Relaxed surfaces of V3Li8N32Nb5Al16 (P1)

Miller indices refer to the conventional cell with roughly a = 6.4 Å, b = 5.0 Å, c = 22.3 Å, alpha = 90.0°, beta = 90.3°, gamma = 90.0°. A slab's termination, or an adsorbate's site, needn't be the most stable one. Unless it was free, the lattice is the bulk crystal's, which may come from another functional.

A (001) slab (16 Al, 8 Li, 32 N, 5 Nb and 3 V atoms), relaxed in r2SCAN with the first 33 atoms held:
64
Lattice="4.9815 0 0 -0.0013 6.3742 0 0 0 35.447" pbc="T T F"
N 0.488 5.538 11.602
Li 0.036 2.348 13.3
N 2.91 2.337 13.341
V 0.003 5.544 13.357
N 3.19 5.539 13.486
Al 2.496 3.944 14.245
N 0.605 0.613 14.261
Al 2.498 0.75 14.257
N 0.601 4.098 14.262
Al 4.964 0.74 16.044
N 3.059 3.934 16.049
Al 4.962 3.96 16.042
N 3.061 0.762 16.059
N 0.567 2.351 16.885
Al 2.475 2.351 16.917
N 0.565 5.536 16.936
Al 2.469 5.532 16.919
Al 4.964 2.35 18.699
N 3.056 2.354 18.715
N 3.055 5.53 18.72
Al 4.962 5.536 18.723
N 0.565 0.762 19.576
Al 2.472 0.756 19.574
N 0.565 3.937 19.579
Al 2.473 3.94 19.595
N 3.057 0.757 21.358
Al 4.961 0.761 21.38
N 3.058 3.939 21.408
Al 4.965 3.939 21.379
N 0.57 5.529 22.233
Al 2.472 5.551 22.245
Al 2.473 2.331 22.256
N 0.569 2.359 22.253
N 3.281 5.498 7.353
N 2.907 2.193 7.536
V 0.005 5.464 7.509
Li 4.89 2.344 7.629
N 0.502 0.549 8.296
Nb 2.575 0.703 8.407
Li 2.57 3.89 8.378
N 0.486 4.095 8.486
Li 0.038 0.768 10.427
N 2.976 0.845 10.368
Nb 0.016 4.084 10.427
N 3.074 3.967 10.485
N 0.56 2.482 11.28
Nb 2.517 2.36 11.401
Li 2.571 5.62 11.507
N 3.097 2.193 24.028
N 3.097 5.682 24.034
Al 0.012 2.361 24.059
Al 0.025 5.525 24.057
N 0.712 0.76 24.802
V 2.496 0.749 24.913
N 0.421 3.947 24.965
Li 2.529 3.926 25.005
N 2.981 0.754 26.691
Li 0.131 0.62 26.837
Nb 0.103 3.843 26.951
N 3.022 3.676 27.081
Li 2.424 5.437 27.608
N 0.477 5.353 27.78
Nb 2.553 2.107 27.933
N 0.69 2.217 28.026

A (001) slab (16 Al, 8 Li, 32 N, 5 Nb and 3 V atoms), relaxed in r2SCAN with the first 32 atoms held:
64
Lattice="4.9815 0 0 -0.0013 6.3742 0 0 0 35.2382" pbc="T T F"
Al 4.957 0.839 13.07
N 3.054 0.861 13.086
N 3.052 4.033 13.075
Al 4.955 4.059 13.068
N 0.561 2.449 13.911
Al 2.468 2.45 13.943
Al 2.462 5.631 13.945
N 0.558 5.635 13.963
Al 4.957 2.449 15.725
N 3.049 2.453 15.741
N 3.048 5.629 15.747
Al 4.955 5.635 15.749
N 0.558 0.861 16.602
Al 2.465 0.855 16.6
N 0.558 4.036 16.605
Al 2.466 4.039 16.621
N 3.05 0.855 18.384
Al 4.954 0.86 18.406
N 3.051 4.038 18.434
Al 4.959 4.037 18.406
Al 2.466 2.43 19.283
N 0.562 2.458 19.28
N 0.563 5.628 19.259
Al 2.465 5.649 19.271
N 3.089 5.773 21.048
N 3.088 2.29 21.061
Al 0.002 2.451 21.09
Al 0 5.639 21.062
N 0.694 0.847 21.839
V 2.489 0.836 21.956
Li 2.52 4.045 22.011
N 0.418 4.064 21.992
N 3.173 4.169 7.295
Nb 0.055 4.279 7.388
N 2.961 1.033 7.546
Li 4.907 0.948 7.717
N 0.524 2.71 8.241
Nb 2.586 2.544 8.372
Li 2.614 5.765 8.487
N 0.482 5.631 8.631
Li 0.032 2.464 10.316
N 2.905 2.444 10.359
V 4.978 5.638 10.408
N 3.195 5.628 10.521
N 0.6 0.708 11.283
Al 2.509 0.864 11.263
Al 2.496 4.028 11.268
N 0.599 4.196 11.296
N 2.988 0.805 23.702
Li 0.08 0.74 23.834
Nb 0.028 4.039 23.935
N 3.056 3.9 24.026
Nb 2.51 2.279 24.846
N 0.586 2.41 24.79
Li 2.546 5.596 24.935
N 0.479 5.528 25.037
N 2.981 2.233 26.774
Li 0.082 2.375 26.844
V 0.067 5.548 26.863
N 3.145 5.665 26.976
Li 2.391 3.972 27.499
N 0.442 4.155 27.62
N 0.68 0.659 27.877
Nb 2.552 0.776 27.877

A (10-1) slab (32 Al, 16 Li, 64 N, 10 Nb and 6 V atoms), relaxed in r2SCAN with the first 45 atoms held:
128
Lattice="4.9815 0 0 -0.0055 23.1987 0 0 0 26.8658" pbc="T T F"
N 3.088 5.425 11.211
V -0.003 16.522 11.19
Al 0.002 5.353 11.358
N 0.482 18.213 11.66
Al 2.466 7.099 11.827
Li 2.568 18.281 11.754
N 0.562 7.094 11.855
N 3.062 2.151 11.983
N 3.054 13.49 11.993
Al 4.957 13.51 11.975
Nb 0.013 2.194 12.124
N 0.598 15.261 12.336
Al 2.491 15.228 12.469
Li 2.52 4.036 12.644
N 0.418 4.048 12.667
N 3.049 10.502 12.807
Al 4.957 10.519 12.807
N 3.2 22.112 12.8
V 0.005 22.176 12.77
N 0.488 0.681 13.225
Li 2.553 0.794 13.339
Al 2.468 12.234 13.291
N 0.561 12.265 13.299
Li 0.043 18.924 13.527
N 3.051 7.481 13.604
Al 4.959 7.509 13.612
N 2.979 18.951 13.61
N 0.57 20.942 13.945
Nb 2.515 20.805 14.021
N 0.558 9.243 14.097
Al 2.466 9.226 14.096
N 2.903 15.681 14.245
Li 0.029 15.717 14.266
Al 0 4.518 14.435
N 3.089 4.495 14.567
Nb 2.503 17.528 14.793
Al 2.465 6.24 14.929
N 0.563 6.257 14.912
N 0.568 17.628 14.939
N 3.052 12.642 15.049
Li 0.075 1.438 15.107
Al 4.955 12.641 15.077
N 2.976 1.551 15.212
Al 2.489 14.376 15.547
N 0.594 14.317 15.69
N 2.976 20.817 7.361
Li 0.066 20.899 7.395
N 0.752 22.776 7.492
N 3.075 9.223 7.584
Nb 2.532 22.64 7.597
Al 4.834 9.351 7.786
N 0.594 10.939 8.069
Al 2.361 10.756 8.199
N 2.936 17.546 8.241
Li 4.947 17.541 8.255
N 3.086 6.208 8.375
Al 4.857 6.294 8.616
Nb 2.519 19.322 8.58
N 0.554 19.444 8.744
Al 2.473 7.941 8.762
N 0.573 7.956 8.792
Li 0.022 3.209 9.013
N 3.067 14.37 8.975
N 2.99 3.332 9.056
Al 4.824 14.439 9.238
Al 2.503 16.117 9.327
N 2.989 0.069 9.417
N 0.61 16.061 9.514
Li 0.114 23.071 9.514
V 2.494 4.935 9.551
N 0.667 5.023 9.606
Al 4.948 11.4 9.749
N 3.056 11.38 9.79
Nb 2.504 1.766 10.158
N 0.573 13.075 10.245
Al 2.465 13.144 10.196
N 0.576 1.831 10.302
N 3.086 19.785 10.411
N 3.046 8.382 10.558
Al 4.944 8.395 10.623
Nb 0.012 19.788 10.553
Li 2.588 21.759 10.878
N 0.558 10.108 11.06
Al 2.462 10.108 11.067
N 0.468 21.637 11.125
N 3.204 16.386 11.153
V 2.479 3.193 15.685
N 0.701 3.328 15.73
N 3.047 9.631 15.845
Al 4.952 9.632 15.839
N 2.934 21.374 15.807
Li 0.072 21.276 15.971
Al 2.452 11.344 16.283
N 0.554 11.36 16.346
Nb 2.488 0.006 16.372
N 0.581 0.011 16.5
N 3.07 17.943 16.609
Al 4.953 6.594 16.709
N 3.061 6.664 16.663
Nb 0.013 18.011 16.765
N 0.563 8.359 17.118
Al 2.455 8.339 17.16
N 3.155 14.725 17.295
N 3.094 3.656 17.369
V 0.001 14.817 17.35
Li 2.589 19.914 17.357
N 0.507 19.721 17.481
Al 0.004 3.608 17.559
Al 2.33 5.28 17.644
N 0.499 16.42 17.837
N 0.574 5.353 17.911
Li 2.513 16.544 17.889
N 3.062 11.792 18.111
Al 4.963 11.807 18.141
N 3.033 0.333 18.181
Nb 0.018 0.431 18.337
Al 2.365 13.455 18.289
N 0.593 13.542 18.526
N 0.441 2.203 18.684
Li 2.449 2.224 18.672
Al 4.85 8.991 18.706
N 3.084 8.809 18.837
Al 2.342 10.397 19.119
V 4.965 20.403 19.125
N 0.583 10.525 19.319
N 3.349 20.231 19.274
Li 2.53 22.027 19.473
N 0.477 22.067 19.472

A (101) slab (32 Al, 16 Li, 64 N, 10 Nb and 6 V atoms), relaxed in r2SCAN with the first 47 atoms held:
128
Lattice="4.9815 0 0 -0.0081 23.2529 0 0 0 26.8493" pbc="T T F"
N 0.558 11.434 11.244
Nb 2.514 22.989 11.199
Al 2.466 11.419 11.252
Al 4.959 9.705 11.747
N 3.051 9.678 11.755
Li 0.041 21.13 11.772
N 2.978 21.197 11.828
Nb 2.505 3.027 11.873
N 0.569 3.13 11.978
N 0.558 14.417 12.045
Al 2.462 14.433 12.036
N 2.964 1.192 12.353
Li 0.051 1.174 12.512
N 3.048 12.702 12.535
Al 4.955 12.701 12.542
N 0.597 17.39 12.694
Li 2.52 6.244 12.758
N 0.418 6.267 12.771
Al 2.49 17.432 12.824
N 3.062 4.294 13.191
Nb 0.013 4.405 13.289
N 3.053 15.705 13.337
Al 4.956 15.713 13.311
N 0.563 9.328 13.512
Al 2.465 9.322 13.536
Nb 2.501 20.613 13.584
N 0.567 20.774 13.656
Al 0 7.599 14.025
N 3.089 7.65 14.149
Li 0.028 18.796 14.092
N 2.902 18.754 14.093
Li 2.55 0.664 14.254
N 0.557 12.327 14.316
Al 2.464 12.328 14.31
N 0.487 0.661 14.463
N 3.049 10.614 14.807
Al 4.953 10.594 14.817
N 3.064 21.949 14.849
N 0.488 3.701 15.022
Nb 0.016 22.063 14.958
Li 2.553 3.858 15.059
Al 2.466 15.324 15.102
N 0.559 15.354 15.093
V 0.011 2.014 15.535
N 3.205 1.976 15.594
N 3.048 13.597 15.605
Al 4.956 13.611 15.597
Nb 2.57 18.639 7.209
N 0.657 18.808 7.162
N 0.575 7.574 7.479
Al 2.328 7.466 7.742
N 3.087 5.82 7.952
Li 0.046 17.031 8.027
Al 4.87 6.058 8.12
N 2.923 17.071 8.058
N 0.52 21.905 8.242
Li 2.508 21.992 8.183
N 0.579 10.581 8.307
N 3.087 20.024 8.383
Al 2.33 10.522 8.494
Nb 0.099 20.139 8.575
N 3.065 8.856 8.709
Al 4.97 8.896 8.669
N 0.493 1.666 8.82
Li 2.491 1.873 8.831
N 0.579 13.615 9.076
V 0.038 0.159 9.332
Al 2.335 13.559 9.27
N 3.176 0.101 9.437
Al -0.001 11.909 9.433
N 3.074 11.879 9.48
V 2.475 5.303 9.635
N 0.672 5.437 9.65
Al 2.475 16.609 9.792
Li 0.087 3.306 9.909
N 0.591 16.597 9.911
N 2.955 3.669 10.052
N 3.069 14.874 10.288
Al 4.963 14.866 10.282
N 0.473 19.503 10.407
N 0.552 8.394 10.491
Al 2.448 8.369 10.524
Li 2.613 19.692 10.488
N 3.084 6.616 10.761
Al -0.002 6.647 10.999
V -0.006 17.884 11.036
N 3.182 17.763 11.098
N 0.605 23.031 11.067
V 2.486 7.148 15.804
N 0.691 7.259 15.751
Al 2.483 18.368 15.857
N 0.589 18.406 16.08
Li 0.126 5.285 16.342
Al 4.936 16.656 16.325
N 2.968 5.524 16.422
N 3.041 16.627 16.363
N 0.578 10.156 16.56
Al 2.471 10.166 16.566
N 0.463 21.354 16.753
N 3.082 8.432 16.934
Li 2.579 21.656 16.912
Al 4.966 8.423 17.053
N 0.552 1.69 17.215
N 3.16 19.588 17.186
V 4.963 19.727 17.194
Nb 2.557 1.597 17.431
Al 2.489 13.123 17.418
N 0.582 13.152 17.371
Al 4.826 11.472 17.58
N 3.069 11.414 17.774
Li 4.957 23.089 17.958
N 2.961 23.217 18.041
N 0.572 16.175 18.142
Al 2.477 16.137 18.186
Nb 2.586 4.957 18.273
Al 4.818 14.51 18.359
Li 0.015 3.107 18.529
N 0.591 5.063 18.452
N 3.067 14.45 18.547
N 3.004 3.196 18.627
Al 2.38 18.987 18.726
N 0.434 8.004 18.798
Li 2.536 8.06 18.831
N 0.595 19.22 18.88
Al 4.818 17.575 19.1
N 3.064 17.468 19.365
Nb 0.078 6.438 19.642
N 3.145 6.285 19.683

A (10-2) slab (32 Al, 16 Li, 64 N, 10 Nb and 6 V atoms), relaxed in r2SCAN with the first 46 atoms held:
128
Lattice="4.9815 0 0 -0.0042 25.6673 0 0 0 26.8272" pbc="T T F"
Li 2.554 2.471 11.188
Al 2.467 8.954 11.226
N 0.56 12.06 11.182
Al 2.466 12.065 11.179
N 0.597 18.181 11.157
N 0.571 21.575 11.22
N 0.419 5.791 11.313
Li 2.522 5.784 11.288
N 0.564 8.943 11.252
N 3.186 18.146 12.793
N 3.055 15.12 12.915
Al 4.958 15.144 12.904
V -0.002 18.256 12.861
N 3.067 21.542 12.893
N 2.96 25.071 12.936
N 3.053 8.901 13.044
N 3.051 12.025 12.992
Al 4.958 12.04 12.996
Li 0.046 24.945 13.034
Li 0.077 2.673 13.058
Al 0.002 5.824 13.142
Al 4.96 8.925 13.058
Nb 0.02 21.543 13.052
N 2.977 2.758 13.187
N 3.09 5.771 13.265
N 0.599 16.758 13.672
N 0.483 19.786 13.722
Al 2.492 16.694 13.793
Li 2.57 19.83 13.829
Nb 2.505 1.029 13.914
N 0.56 10.493 13.943
Al 2.467 10.477 13.938
N 0.562 13.619 13.891
Al 2.469 13.591 13.876
Li 2.546 23.342 13.886
N 0.564 7.399 14.021
Al 2.466 7.378 14.034
N 0.482 23.19 14.029
N 0.569 1.026 14.061
V 2.489 4.272 14.069
N 0.694 4.369 14.135
N 2.905 16.709 15.626
N 3.054 13.566 15.681
Al 4.956 13.559 15.707
Li 0.03 16.739 15.655
Li 0.044 20.03 15.704
N 3.028 2.792 7.246
Li 0.017 2.512 7.37
Li 0.004 5.917 7.515
N 3.006 6.063 7.57
N 3.089 8.968 7.632
N 3.077 12.057 7.615
Al 4.836 12.116 7.834
Al 4.853 8.946 7.91
Li 2.57 1.12 8.217
Nb 2.512 4.222 8.233
N 0.543 4.251 8.391
Al 2.473 10.516 8.441
N 0.531 0.994 8.539
V 2.49 7.434 8.465
N 0.572 10.529 8.485
N 0.592 13.601 8.493
N 0.659 7.484 8.581
Al 2.358 13.39 8.566
N 3.191 0.799 10.127
V 0.022 0.903 10.135
N 3.061 4.124 10.129
Nb 4.977 4.131 10.25
N 3.098 7.51 10.203
Al 4.947 13.62 10.228
N 3.059 16.686 10.201
N 2.956 19.895 10.193
Li 4.946 19.913 10.211
N 3.009 23.218 10.169
Li 0.022 23.294 10.185
N 3.047 10.516 10.305
N 3.056 13.612 10.269
Al 4.971 7.328 10.371
Al 4.945 10.487 10.352
Al 4.815 16.681 10.46
Al 2.5 18.295 10.945
Nb 2.53 21.528 10.994
Nb 2.517 24.889 11.016
N 0.609 25.03 10.996
N 0.468 2.47 11.061
N 0.569 15.131 11.128
Al 2.458 15.203 11.081
N 3.049 10.461 15.743
Al 4.952 10.456 15.719
N 3.051 0.901 15.779
N 3.104 4.313 15.812
Al 4.958 7.304 15.84
N 3.066 7.389 15.825
V 0.089 23.278 15.779
Nb 0.028 0.964 15.909
N 2.987 19.99 15.867
N 3.22 23.088 15.948
Al 0.015 4.219 15.969
Al 2.335 5.818 16.464
Al 2.482 15.153 16.534
Li 2.504 24.855 16.532
N 0.551 12.025 16.644
Al 2.447 12.009 16.562
N 0.52 24.749 16.566
N 0.452 2.578 16.714
Li 2.461 2.604 16.699
N 0.579 5.828 16.744
N 0.564 8.928 16.672
Al 2.455 8.889 16.702
Nb 2.534 18.335 16.675
N 0.69 21.747 16.712
N 0.594 15.034 16.753
Nb 2.53 21.606 16.814
N 0.582 18.391 16.857
N 3.143 15.074 18.347
Al 4.847 9.15 18.36
N 3.08 8.952 18.45
N 3.048 12.024 18.454
Al 4.946 12.014 18.479
V 4.963 15.14 18.451
Nb 0.011 18.309 18.649
N 3.089 18.38 18.552
Al 2.34 13.592 18.986
Al 2.331 10.42 19.097
N 0.573 10.503 19.327
N 0.563 13.633 19.269
N 0.501 16.602 19.354
Li 2.522 16.668 19.405

A (100) slab (32 Al, 16 Li, 64 N, 10 Nb and 6 V atoms), relaxed in r2SCAN with the first 64 atoms held:
128
Lattice="4.9815 0 0 -0.0068 22.334 0 0 0 29.1621" pbc="T T F"
N 3.062 3.352 12.076
N 3.052 14.282 12.142
Al 2.489 16.086 12.143
N 3.065 19.849 12.135
Li 2.543 21.904 12.103
Nb 0.013 3.433 12.2
Li 2.52 5.346 12.194
N 0.418 5.365 12.213
N 3.051 8.923 12.17
Al 4.959 8.952 12.17
Al 2.466 10.736 12.164
N 0.558 10.752 12.16
Al 4.955 14.289 12.168
N 0.594 16.069 12.298
Nb 0.017 19.929 12.272
N 0.48 21.843 12.303
V 0.011 0.517 13.705
N 0.488 2.281 13.673
N 3.048 11.618 13.75
N 0.558 13.402 13.748
Al 2.462 13.419 13.744
N 3.184 16.852 13.735
V -0.004 16.981 13.739
N 0.481 18.736 13.726
N 3.205 0.464 13.751
Li 2.553 2.421 13.753
Al 0 6.302 13.783
N 0.563 8.105 13.764
Al 2.465 8.094 13.785
Al 4.955 11.615 13.755
Li 2.567 18.827 13.798
N 3.089 6.317 13.917
N 0.597 16.083 15.187
N 0.569 21.987 15.174
Li 0.075 3.525 15.275
N 2.976 3.663 15.345
N 3.053 14.286 15.344
Al 4.956 14.301 15.321
Al 2.49 16.088 15.324
Li 0.041 19.932 15.326
Nb 2.514 21.877 15.284
V 2.487 5.415 15.358
N 0.693 5.532 15.368
N 3.049 8.987 15.362
Al 4.953 8.965 15.367
N 0.557 10.769 15.359
Al 2.464 10.772 15.354
N 2.978 19.982 15.398
N 2.963 0.628 16.794
Nb 2.504 2.524 16.834
N 3.087 6.317 16.808
Li 0.049 0.566 16.941
Al 2.465 8.096 16.94
N 3.048 11.637 16.947
Al 4.956 11.653 16.943
Al 2.466 13.436 16.937
N 0.559 13.467 16.936
N 2.902 17.011 16.907
Li 0.028 17.052 16.918
Nb 2.501 18.938 16.927
N 0.567 2.594 16.964
Al 0.001 6.288 16.969
N 0.561 8.099 16.968
N 0.567 19.074 17.04
N 3.099 6.26 7.433
N 0.585 8.085 7.481
Al 4.87 6.455 7.685
Al 2.336 7.886 7.698
Li 0.008 3.551 8.949
N 2.984 3.648 8.89
V 2.486 5.288 8.929
N 0.662 5.433 8.983
N 3.071 8.965 9.011
Al 4.973 9.014 8.984
N 0.578 10.741 9.093
Al 2.326 10.609 9.252
N 2.935 0.617 10.375
Nb 2.523 2.378 10.429
N 3.095 6.261 10.38
Al 4.973 11.686 10.54
Nb 2.524 18.996 10.521
Li 4.935 0.606 10.596
N 0.533 2.555 10.575
Al 4.978 6.222 10.615
N 0.557 8.048 10.606
Al 2.452 7.994 10.623
N 3.071 11.645 10.577
N 0.595 19.131 10.575
N 0.564 13.436 10.661
Li 0.018 17.15 10.685
N 2.887 17.229 10.716
Al 2.315 13.294 10.811
Al 4.812 9.066 18.301
N 3.057 8.97 18.447
N 3.044 3.336 18.5
N 0.433 5.285 18.477
Li 2.463 5.31 18.467
N 0.575 10.748 18.534
N 3.037 14.352 18.506
Al 4.933 14.381 18.479
Al 2.478 16.156 18.497
N 3.064 19.863 18.529
Nb 0.025 3.468 18.616
Al 2.48 10.695 18.567
Li 2.572 21.972 18.635
N 0.583 16.141 18.724
Nb 0.011 19.983 18.67
N 0.466 21.829 18.865
Al 4.81 11.77 19.853
N 3.06 11.668 20.018
N 0.509 2.233 20.145
Li 2.498 2.268 20.095
N 0.564 13.437 20.098
Al 2.468 13.379 20.129
N 3.151 16.972 20.109
V 4.954 17.104 20.155
N 0.451 18.794 20.197
V 0.048 0.549 20.346
N 3.231 0.467 20.442
Li 2.565 18.998 20.37
Al 4.807 14.511 21.403
Al 2.366 15.968 21.422
N 3.054 14.34 21.63
N 0.582 16.16 21.638
Li 0.035 20.101 21.805
N 2.928 20.176 21.928
N 0.615 22.081 21.895
Nb 2.575 21.898 22.014

A (10-3) slab (48 Al, 24 Li, 96 N, 15 Nb and 9 V atoms), relaxed in r2SCAN with the first 84 atoms held:
192
Lattice="4.9815 0 0 -0.0029 29.3377 0 0 0 29.723" pbc="T T F"
N 3.088 3.295 11.609
Li 2.55 27.536 11.605
Al 0.002 3.168 11.713
N 0.599 15.891 11.893
Al 2.492 15.806 12
N 3.067 20.737 12.033
Al 4.954 6.243 12.242
Nb 0.02 20.708 12.189
Li 2.52 1.433 12.33
N 3.05 6.263 12.253
N 0.418 1.435 12.356
N 0.483 18.856 12.514
Li 2.57 18.878 12.628
N 3.049 9.308 12.745
Al 4.956 9.303 12.748
N 2.96 24.194 12.742
Li 0.046 24.051 12.814
N 0.562 4.542 12.892
Al 2.466 4.558 12.869
N 3.054 12.377 13.262
Al 4.956 12.366 13.287
Li 2.546 22.316 13.348
N 0.558 7.616 13.413
Al 2.465 7.621 13.41
N 0.482 22.14 13.46
Li 0.073 27.381 13.48
N 2.973 27.44 13.622
Li 0.03 15.498 13.837
N 2.905 15.474 13.803
N 0.56 10.663 13.906
Al 2.463 10.679 13.915
Nb 2.501 25.605 14.009
Al 0 1.122 14.158
N 0.564 25.574 14.153
N 3.089 1.046 14.269
Al 2.49 13.744 14.439
N 0.596 13.631 14.545
Li 0.044 18.72 14.507
N 3.051 4.161 14.643
N 2.98 18.71 14.594
Al 4.959 4.183 14.661
V 2.484 28.761 14.775
N 0.69 28.842 14.858
Nb 2.504 16.923 15.074
N 3.049 7.239 15.183
Al 4.957 7.254 15.19
N 0.57 16.952 15.248
N 3.201 21.92 15.181
V 0.006 21.99 15.18
N 0.563 2.502 15.319
Al 2.465 2.479 15.327
N 3.054 10.293 15.693
Al 4.957 10.319 15.686
Nb 2.516 20.222 15.744
N 0.572 20.378 15.731
Al 2.466 5.54 15.82
N 0.558 5.555 15.828
N 3.058 25.202 15.793
Nb 0.009 25.182 15.939
N 3.185 13.288 16.145
V 4.979 13.383 16.233
Al 2.468 8.61 16.347
N 0.483 23.348 16.306
N 0.561 8.634 16.367
Li 2.549 23.403 16.458
N 3.084 28.499 16.462
Al -0.002 28.373 16.565
N 0.598 11.758 16.745
Al 2.491 11.672 16.852
N 3.066 16.603 16.885
Nb 0.019 16.574 17.041
N 3.049 2.13 17.106
Al 4.953 2.11 17.095
N 0.413 26.639 17.208
Li 2.516 26.638 17.182
N 0.482 14.722 17.367
Li 2.568 14.745 17.481
N 3.048 5.175 17.597
Al 4.955 5.17 17.6
N 2.959 20.061 17.595
N 0.561 0.409 17.745
Al 2.465 0.425 17.721
Li 0.045 19.918 17.667
N 3.052 8.244 18.114
N 3.079 10.244 7.475
Al 4.839 10.16 7.687
N 3.027 28.601 7.791
Li 0.018 28.31 7.857
N 3.062 13.335 8.022
N 0.59 8.578 8.111
Al 2.357 8.792 8.216
Al 4.815 13.298 8.209
Li 2.573 26.773 8.424
Al 2.477 11.681 8.492
N 3.059 16.439 8.523
Li 0.01 2.281 8.649
N 0.569 11.642 8.565
N 3.011 2.417 8.735
N 0.529 26.6 8.726
Al 4.811 16.393 8.78
Nb 2.515 0.478 9.032
Al 2.475 14.772 9.015
N 0.572 14.719 9.089
N 2.939 19.618 9.102
Li 4.942 19.629 9.109
N 0.547 0.483 9.192
N 3.098 5.257 9.352
Al 2.495 17.886 9.53
Al 4.871 5.193 9.58
N 0.598 17.768 9.693
N 2.993 22.91 9.68
Li 0.013 22.973 9.711
Al 4.947 8.259 9.813
V 2.5 3.583 9.879
N 3.054 8.257 9.854
N 0.666 3.628 9.981
Nb 2.516 21.082 10.179
N 3.189 26.104 10.242
V 0.016 26.204 10.28
N 3.043 11.322 10.354
Al 4.941 11.331 10.389
N 0.547 21.122 10.396
N 0.574 6.615 10.491
Al 2.465 6.589 10.474
Nb 2.518 24.383 10.828
N 0.603 24.537 10.83
N 3.062 0.023 10.871
N 3.053 14.399 10.885
Al 4.942 14.432 10.914
Nb 4.98 0.017 10.999
N 0.555 9.641 10.995
Al 2.458 9.661 10.995
N 3.197 17.417 11.327
V 4.967 17.537 11.408
N 0.562 12.727 11.523
Al 2.473 12.727 11.478
N 0.464 27.567 11.482
Al 4.956 8.251 18.124
N 0.552 3.513 18.245
Al 2.438 3.488 18.192
Li 2.583 18.123 18.322
Li 0.095 23.164 18.294
N 0.465 17.851 18.494
N 2.939 23.221 18.525
Al 2.438 6.557 18.674
N 2.919 11.344 18.658
Li 0.036 11.385 18.674
N 0.551 6.572 18.751
Nb 2.505 21.402 18.937
N 0.558 21.321 19.085
Al 0.01 26.345 19.051
N 3.119 26.243 19.167
Al 2.481 9.644 19.251
N 0.593 9.504 19.428
Li 0.103 14.552 19.366
N 3.088 0.074 19.51
N 2.984 14.516 19.508
Al 0.012 0.066 19.568
V 2.487 24.593 19.691
N 0.672 24.696 19.74
Al 2.356 27.728 19.852
N 3.069 3.164 20.019
Nb 2.539 12.725 20.001
Al 4.971 3.146 20.078
N 0.605 27.757 20.056
N 0.594 12.747 20.166
V 0.083 17.63 20.229
N 3.221 17.46 20.328
Al 2.335 1.498 20.378
N 3.053 6.22 20.517
Al 4.948 6.193 20.54
N 0.585 1.504 20.584
N 3.056 20.876 20.738
N 0.689 15.968 20.843
Al 2.312 4.567 20.887
Nb 2.544 15.81 20.855
Nb 0.021 20.881 20.881
N 3.141 9.231 21.012
N 0.564 4.583 21.105
V 4.963 9.281 21.12
Al 4.853 23.88 21.154
N 0.529 18.951 21.256
Li 2.508 19.063 21.253
N 3.081 24.212 21.26
Al 2.339 7.652 21.351
N 0.562 7.648 21.625
Nb 0.014 12.335 21.919
N 3.086 12.45 21.854
N 0.443 22.363 21.948
Li 2.431 22.474 21.979
N 0.506 10.534 22.301
Li 2.525 10.59 22.371
